Relaxed surfaces of Co5Ga3Pt4 (C2/m)

Miller indices refer to the conventional cell with roughly a = 13.1 Å, b = 5.5 Å, c = 4.4 Å, beta = 96.0°. A slab's termination, or an adsorbate's site, needn't be the most stable one. Unless it was free, the lattice is the bulk crystal's, which may come from another functional.

A (100) slab (10 Co, 6 Ga and 8 Pt atoms, net moment 18.2 μB), relaxed in r2SCAN:
24
Lattice="4.4123 0 0 0 5.5598 0 0 0 25.0438" pbc="T T F"
Ga 2.628 0 7.126
Pt 0.414 1.406 7.234
Pt 0.414 4.154 7.234
Co 2.608 2.78 7.297
Co 4.332 0 9.341
Co 2.201 1.379 9.265
Co 2.201 4.181 9.265
Ga 4.313 2.78 9.354
Co 1.615 2.78 11.124
Ga 1.613 0 11.271
Pt 3.8 1.39 11.547
Pt 3.8 4.169 11.547
Pt 1.522 1.389 13.496
Pt 1.522 4.17 13.496
Ga 3.709 2.78 13.773
Co 3.707 0 13.92
Ga 1.01 0 15.69
Co 0.99 2.78 15.703
Co 3.121 1.401 15.779
Co 3.121 4.159 15.779
Co 2.714 0 17.747
Pt 0.496 1.374 17.81
Pt 0.496 4.186 17.81
Ga 2.695 2.78 17.918

A (221) slab (25 Co, 15 Ga and 20 Pt atoms, net moment 46.1 μB), relaxed in r2SCAN:
60
Lattice="7.0565 0 0 -1.0523 10.3768 0 0 0 23.029" pbc="T T F"
Ga 5.403 6.669 7.017
Ga 1.109 3.334 7.051
Co 0.624 8.49 7.119
Ga 2.684 10.201 7.109
Co 5.759 1.477 7.204
Pt 5.102 9.272 7.199
Pt 1.326 0.766 7.287
Co 3.524 2.463 7.306
Pt 5.634 4.083 7.255
Co 3.274 5.096 7.272
Pt 0.808 5.921 7.345
Co 3.006 7.587 7.325
Co 4.746 0.838 9.321
Co 2.52 1.807 9.339
Pt -0.119 2.481 9.252
Co 4.201 6.045 9.329
Pt -0.685 7.669 9.263
Ga -1.037 10.263 9.344
Pt 2 4.37 9.417
Ga 1.865 6.985 9.396
Co 3.924 8.627 9.412
Pt 1.485 9.573 9.383
Ga 4.473 3.437 9.453
Co 6.413 5.073 9.463
Pt 0.942 1.133 11.411
Pt 0.424 6.316 11.431
Ga 3.471 0.487 11.498
Co 5.519 2.106 11.515
Ga 0.509 3.726 11.531
Co 3.085 5.686 11.462
Ga 4.993 7.295 11.515
Co 4.73 9.894 11.478
Pt 3.039 3.08 11.618
Co 5.256 4.695 11.551
Pt 2.505 8.274 11.598
Co -0.156 8.904 11.567
Ga 6.564 0.776 13.576
Pt 1.443 5.016 13.646
Co 6.061 5.962 13.618
Ga 1.064 7.605 13.633
Co 3.572 9.517 13.566
Pt 0.928 10.22 13.612
Co 1.461 2.405 13.69
Co 6.291 3.375 13.708
Ga 3.965 4.327 13.685
Co 5.784 8.545 13.7
Pt 4.099 1.732 13.777
Pt 3.613 6.921 13.766
Co 0.456 1.75 15.723
Pt 2.655 3.447 15.742
Co -0.077 7.003 15.704
Pt 2.12 8.669 15.684
Pt 5.403 0.13 15.774
Co 5.279 2.736 15.825
Pt 4.883 5.318 15.83
Co -0.345 9.493 15.757
Ga 0.245 4.389 15.92
Co 2.304 6.099 15.91
Ga 2.872 0.879 15.978
Ga 4.582 7.921 16.012

A (10-1) slab (25 Co, 15 Ga and 20 Pt atoms, net moment 46.4 μB), relaxed in r2SCAN:
60
Lattice="5.5598 0 0 0 13.1023 0 0 0 23.2406" pbc="T T F"
Co 2.78 2.352 7.148
Ga 0 2.486 7.056
Ga 0 11.332 7.244
Ga 0 6.875 7.257
Pt 1.398 9.101 7.251
Pt 4.162 9.101 7.251
Co 2.78 11.422 7.349
Pt 1.402 4.674 7.381
Pt 4.158 4.674 7.381
Co 1.395 0.343 7.476
Co 4.165 0.343 7.476
Co 2.78 6.869 7.486
Co 0 8.491 9.317
Pt 1.384 2.231 9.353
Pt 4.176 2.231 9.353
Ga 2.78 8.632 9.363
Co 0 4.529 9.547
Co 1.391 6.511 9.487
Co 4.169 6.511 9.487
Ga 2.78 13.044 9.52
Co 0 13.069 9.452
Ga 2.78 4.421 9.554
Pt 1.377 10.846 9.559
Pt 4.183 10.846 9.559
Co 2.78 1.531 11.475
Ga 0 1.657 11.491
Pt 1.39 8.362 11.518
Pt 4.17 8.362 11.518
Ga 0 6.115 11.62
Co 2.78 6.115 11.62
Co 1.371 12.666 11.62
Co 4.189 12.666 11.62
Pt 1.39 3.867 11.723
Pt 4.17 3.867 11.723
Ga 0 10.573 11.75
Co 2.78 10.699 11.765
Pt 1.377 1.383 13.682
Pt 4.183 1.383 13.682
Co 0 7.7 13.694
Ga 2.78 7.809 13.687
Ga 2.78 12.287 13.721
Co 1.391 5.719 13.754
Co 4.169 5.719 13.754
Co 0 12.262 13.788
Ga 2.78 3.598 13.877
Co 0 3.739 13.923
Pt 1.384 9.998 13.887
Pt 4.176 9.998 13.887
Co 2.78 5.361 15.755
Co 1.395 11.886 15.764
Co 4.165 11.886 15.764
Co 2.78 0.807 15.891
Pt 1.402 7.556 15.86
Pt 4.158 7.556 15.86
Ga 0 0.897 15.996
Pt 1.398 3.128 15.99
Pt 4.162 3.128 15.99
Ga 0 5.354 15.983
Co 2.78 9.877 16.093
Ga 0 9.743 16.185
